Relaxed surfaces of HfS4Al2 (P3m1)

Miller indices refer to the conventional cell with roughly a = 3.6 Å, c = 13.9 Å. A slab's termination, or an adsorbate's site, needn't be the most stable one. Unless it was free, the lattice is the bulk crystal's, which may come from another functional.

A (0001) slab (2 Al, 1 Hf and 4 S atoms), relaxed in r2SCAN+rVV10 with the first 3 atoms held:
7
Lattice="3.5969 0 0 -1.7985 3.115 0 0 0 25.7414" pbc="T T F"
Al 0 2.077 11.12
S 0 0 12.152
S 1.798 1.038 15.336
S 0 0 7.498
Al 0 2.077 8.531
Hf 0 0 16.789
S 0 2.077 18.241

A (11-20) slab (14 Al, 7 Hf and 28 S atoms), relaxed in r2SCAN+rVV10:
49
Lattice="6.2301 0 0 0 13.9342 0 0 0 25.7908" pbc="T T F"
S 5.09 1.251 7.249
S 1.191 12.678 7.255
S 3.064 4.651 7.458
S 3.096 9.288 7.458
Hf 3.141 13.932 7.754
Al 4.896 5.68 7.947
Al 4.907 8.224 7.955
Hf 0.026 0.002 9.058
Al 2.114 5.664 9.241
Al 2.127 8.291 9.239
S 2.095 1.489 9.313
S 0.05 4.565 9.337
S 0.055 9.369 9.329
S 4.187 12.446 9.316
S 5.236 1.41 11.042
S 1.046 12.528 11.044
Hf 3.141 0.002 11.147
S 3.134 4.659 11.105
Al 5.215 5.658 11.12
Al 5.224 8.28 11.12
S 3.148 9.29 11.104
Hf 0.026 0.004 12.895
S 2.11 1.474 12.895
S 0.042 4.643 12.895
Al 2.12 5.689 12.895
Al 2.129 8.266 12.895
S 0.047 9.302 12.895
S 4.172 12.465 12.895
Hf 3.141 0.002 14.644
S 5.236 1.41 14.749
S 3.134 4.659 14.686
Al 5.215 5.658 14.671
Al 5.224 8.28 14.671
S 3.148 9.29 14.687
S 1.046 12.528 14.747
S 2.095 1.489 16.478
S 0.05 4.565 16.454
Al 2.114 5.664 16.55
S 0.055 9.369 16.462
S 4.187 12.446 16.475
Al 2.127 8.291 16.552
Hf 0.026 0.002 16.732
Al 4.896 5.68 17.843
Al 4.907 8.224 17.836
Hf 3.141 13.932 18.037
S 3.064 4.651 18.332
S 3.096 9.288 18.333
S 5.09 1.251 18.542
S 1.191 12.678 18.535

A (01-13) slab (10 Al, 5 Hf and 20 S atoms), relaxed in r2SCAN+rVV10 with the first 14 atoms held:
35
Lattice="3.5969 0 0 -1.7985 16.7778 0 0 0 26.8343" pbc="T T F"
Al 0 9.176 11.573
Hf 0 -0.002 12.727
S 1.798 5.591 12.727
S 0 11.189 12.723
S 0 14.991 12.674
S 1.798 1.783 12.781
Al 0 7.026 13.015
Al 1.798 10.911 14.16
Hf 1.798 1.733 15.314
S 0 7.326 15.314
S 1.798 12.924 15.31
S 1.798 16.726 15.261
S 0 3.518 15.368
Al 1.798 8.761 15.602
S 1.798 4.285 6.567
S 0 11.452 7.237
Al 0 4.989 7.577
S 0 7.379 7.638
S 0 14.841 7.607
Hf 1.798 12.967 7.8
Al 1.798 7.511 9.03
S 0 4.118 9.812
Hf 0 15.046 10.083
S 0 0.032 10.179
S 1.798 9.535 10.158
S 1.798 13.206 10.226
Al 1.798 5.372 10.433
Al 0 12.551 16.662
Hf 0 3.574 17.805
S 1.798 1.714 17.855
S 1.798 8.906 17.941
Al 0 10.375 18.035
S 0 14.078 18.389
S 1.798 5.051 18.49
Al 1.798 12.596 19.009

A (10-16) slab (12 Al, 6 Hf and 24 S atoms), relaxed in r2SCAN+rVV10 with the first 20 atoms held:
42
Lattice="3.5969 0 0 0 23.3128 0 0 0 28.0386" pbc="T T F"
S 0 21.093 11.224
S 0 10.789 11.3
Al 1.798 20.877 12.671
Al 0 1.609 12.885
S 1.798 13.358 13.008
S 1.798 3.058 13.091
Hf 1.798 10.825 13.085
S 1.798 18.596 13.086
S 1.798 8.291 13.162
Al 0 18.38 14.533
Al 1.798 22.425 14.747
Hf 0 8.327 14.947
S 0 10.86 14.87
S 0 16.099 14.948
S 0 0.561 14.953
S 0 5.794 15.024
Al 1.798 15.882 16.395
Al 0 19.927 16.609
S 1.798 8.363 16.732
S 1.798 21.376 16.815
S 0 16.331 7.749
S 0 3.255 7.906
Al 1.798 2.573 8.923
Hf 1.798 15.706 9.237
S 1.798 0.327 9.426
S 1.798 13.266 9.391
Al 0 0.065 10.845
S 0 5.627 11.069
S 0 15.855 11.108
Al 1.798 4.398 11.212
Hf 0 13.354 11.234
S 1.798 13.519 16.56
Hf 1.798 5.792 16.788
S 1.798 3.293 16.93
Al 0 13.532 17.945
Al 1.798 17.481 18.452
S 0 5.886 18.641
S 0 18.944 18.695
Hf 0 3.449 18.796
Al 0 15.415 19.511
S 1.798 2.829 20.291
S 1.798 16.355 20.547
